Relaxed structures: I41/amd YPO4(100) on P63/mmc MoTe2(0001)

1 cell of YPO4(100) on 4 of MoTe2(0001), with [001] along [1-100]; the film is strained by +3.4% and +2.0% in the plane and −0.9% along its normal. The learned potential PET-MAD placed the film on the substrate, for up to three pairs of terminations. DFT then relaxed up to 6 Å on each side of the interface, with the rest of the substrate held and the rest of the film rigid, and the same atoms of each slab alone.

The interface (16 Mo, 48 O, 12 P, 32 Te and 12 Y atoms), relaxed in r2SCAN+rVV10:
120
Lattice="0 6.1415 0 -7.0916 0 0 0 0 60.48" pbc="T T F"
Te -5.324 1.024 6.886
Te -1.778 1.024 6.886
Te -3.551 4.094 6.886
Te -0.005 4.094 6.886
Mo -3.553 2.048 8.676
Mo -0.007 2.048 8.676
Mo -5.326 5.119 8.676
Mo -1.78 5.119 8.676
Te -5.325 1.024 10.469
Te -1.779 1.024 10.469
Te -3.552 4.094 10.469
Te -0.006 4.094 10.469
Te -3.546 2.047 13.947
Te 0 2.047 13.947
Te -5.319 5.118 13.947
Te -1.773 5.118 13.947
Mo -5.319 1.024 15.743
Mo -1.773 1.024 15.743
Mo -3.546 4.094 15.743
Mo 0 4.094 15.743
Te -3.546 2.047 17.538
Te 0 2.047 17.538
Te -5.319 5.118 17.538
Te -1.773 5.118 17.538
Te -5.319 1.024 21.067
Te -1.773 1.024 21.067
Te -3.546 4.094 21.067
Te 0 4.094 21.067
Mo -3.546 2.047 22.862
Mo 0 2.047 22.862
Mo -5.319 5.118 22.862
Mo -1.773 5.118 22.862
Te -5.319 1.024 24.658
Te -1.773 1.024 24.658
Te -3.546 4.094 24.658
Te 0 4.094 24.658
Te -5.313 5.169 28.147
Te -1.767 5.169 28.147
Te -7.086 2.068 28.172
Te -3.54 2.069 28.173
Mo -7.086 4.135 29.929
Mo -3.54 4.137 29.929
Mo -5.314 1.057 29.979
Mo -1.766 1.057 29.979
Te -5.317 5.129 31.724
Te -1.763 5.129 31.724
Te -7.086 2.115 31.756
Te -3.54 2.115 31.756
O -7.085 6.082 34.25
O -3.539 5.679 34.261
P -3.539 0.556 35.388
O -4.744 1.548 35.373
O -2.335 1.548 35.373
Y -7.085 1.937 35.421
Y -3.539 3.675 35.441
O -5.881 4.068 35.357
O -1.198 4.067 35.357
P -7.085 5.061 35.377
O -3.539 5.753 36.642
O -7.086 6.003 36.632
O -7.085 2.583 37.614
O -3.541 3.043 37.618
Y -7.086 0.498 38.814
O -4.758 1.088 38.812
O -2.322 1.091 38.813
P -3.541 2.043 38.81
P -7.084 3.583 38.806
O -5.868 4.54 38.809
O -1.212 4.537 38.811
Y -3.54 5.129 38.819
O -7.081 2.608 40.01
O -3.545 3.022 40.01
O -3.534 5.677 41.023
O -0.001 6.091 41.023
P -3.54 0.525 42.216
O -4.759 1.478 42.216
O -2.327 1.483 42.217
Y -7.087 2.045 42.216
Y -3.54 3.583 42.217
O -1.207 4.144 42.216
O -5.866 4.151 42.216
P -7.085 5.103 42.217
O -3.535 5.679 43.409
O -7.091 6.092 43.409
O -7.08 2.606 44.422
O -3.547 3.02 44.422
Y -7.086 0.512 45.616
O -4.753 1.073 45.615
O -2.32 1.08 45.615
P -3.539 2.032 45.616
P -7.086 3.596 45.615
O -1.213 4.548 45.615
O -5.872 4.554 45.616
Y -3.541 5.115 45.615
O -7.081 2.608 46.808
O -3.545 3.022 46.808
O -3.534 5.677 47.821
O -0.001 6.091 47.821
P -3.539 0.51 49.023
O -4.758 1.463 49.018
O -2.323 1.467 49.021
Y -7.087 2.066 49.022
Y -3.542 3.56 49.021
O -5.869 4.163 49.019
O -1.212 4.161 49.023
P -7.087 5.117 49.023
O -3.541 5.651 50.213
O -7.087 6.119 50.212
O -7.083 2.697 51.207
O -3.542 2.927 51.207
Y -7.086 0.631 52.375
Y -3.54 4.992 52.374
O -4.741 0.997 52.496
O -2.338 0.998 52.494
P -3.54 1.999 52.485
P -7.085 3.626 52.486
O -5.884 4.628 52.495
O -1.195 4.628 52.494
O -7.085 2.596 53.595
O -3.539 3.03 53.595

The strained slab of I41/amd YPO4(100) alone (48 O, 12 P and 12 Y atoms), relaxed in r2SCAN+rVV10:
72
Lattice="0 6.1415 0 -7.0916 0 0 0 0 33.6" pbc="T T F"
O -3.541 5.684 7.124
O -7.087 6.128 7.125
P -3.541 0.578 8.233
O -4.742 1.581 8.217
O -2.34 1.581 8.217
O -5.886 4.091 8.218
O -1.196 4.091 8.217
P -7.087 5.094 8.233
Y -7.087 1.947 8.338
Y -3.541 3.725 8.338
O -3.54 5.796 9.512
O -7.088 6.017 9.512
O -7.086 2.603 10.503
O -3.541 3.07 10.503
Y -7.087 0.514 11.699
O -4.759 1.112 11.694
O -2.323 1.115 11.696
P -3.542 2.068 11.694
P -7.086 3.605 11.694
O -5.869 4.561 11.693
O -1.213 4.558 11.695
Y -3.541 5.159 11.699
O -7.081 2.63 12.895
O -3.546 3.044 12.894
O -3.535 5.699 13.908
O -0.002 6.113 13.908
P -3.541 0.547 15.1
O -4.76 1.5 15.101
O -2.327 1.505 15.102
Y -7.087 2.067 15.101
Y -3.541 3.605 15.101
O -5.867 4.173 15.1
O -1.207 4.166 15.101
P -7.086 5.125 15.101
O -3.536 5.701 16.294
O 0 6.115 16.294
O -7.081 2.628 17.307
O -3.547 3.042 17.307
Y -7.087 0.534 18.5
O -4.753 1.095 18.5
O -2.321 1.103 18.499
P -3.54 2.054 18.5
P -7.087 3.618 18.499
O -5.873 4.576 18.501
O -1.214 4.571 18.5
Y -3.541 5.138 18.5
O -7.081 2.63 19.693
O -3.546 3.044 19.693
O -3.535 5.699 20.706
O -0.002 6.113 20.706
P -3.54 0.533 21.908
O -4.758 1.485 21.903
O -2.324 1.489 21.906
Y -7.088 2.088 21.907
Y -3.542 3.583 21.906
O -5.87 4.185 21.904
O -1.213 4.183 21.907
P -7.088 5.139 21.908
O -3.542 5.673 23.097
O -7.088 6.141 23.097
O -7.084 2.719 24.092
O -3.543 2.949 24.091
Y -7.087 0.653 25.26
Y -3.541 5.014 25.258
O -4.742 1.019 25.381
O -2.339 1.02 25.379
P -3.541 2.021 25.37
P -7.086 3.648 25.37
O -1.196 4.65 25.379
O -5.885 4.651 25.38
O -7.086 2.618 26.48
O -3.54 3.052 26.479
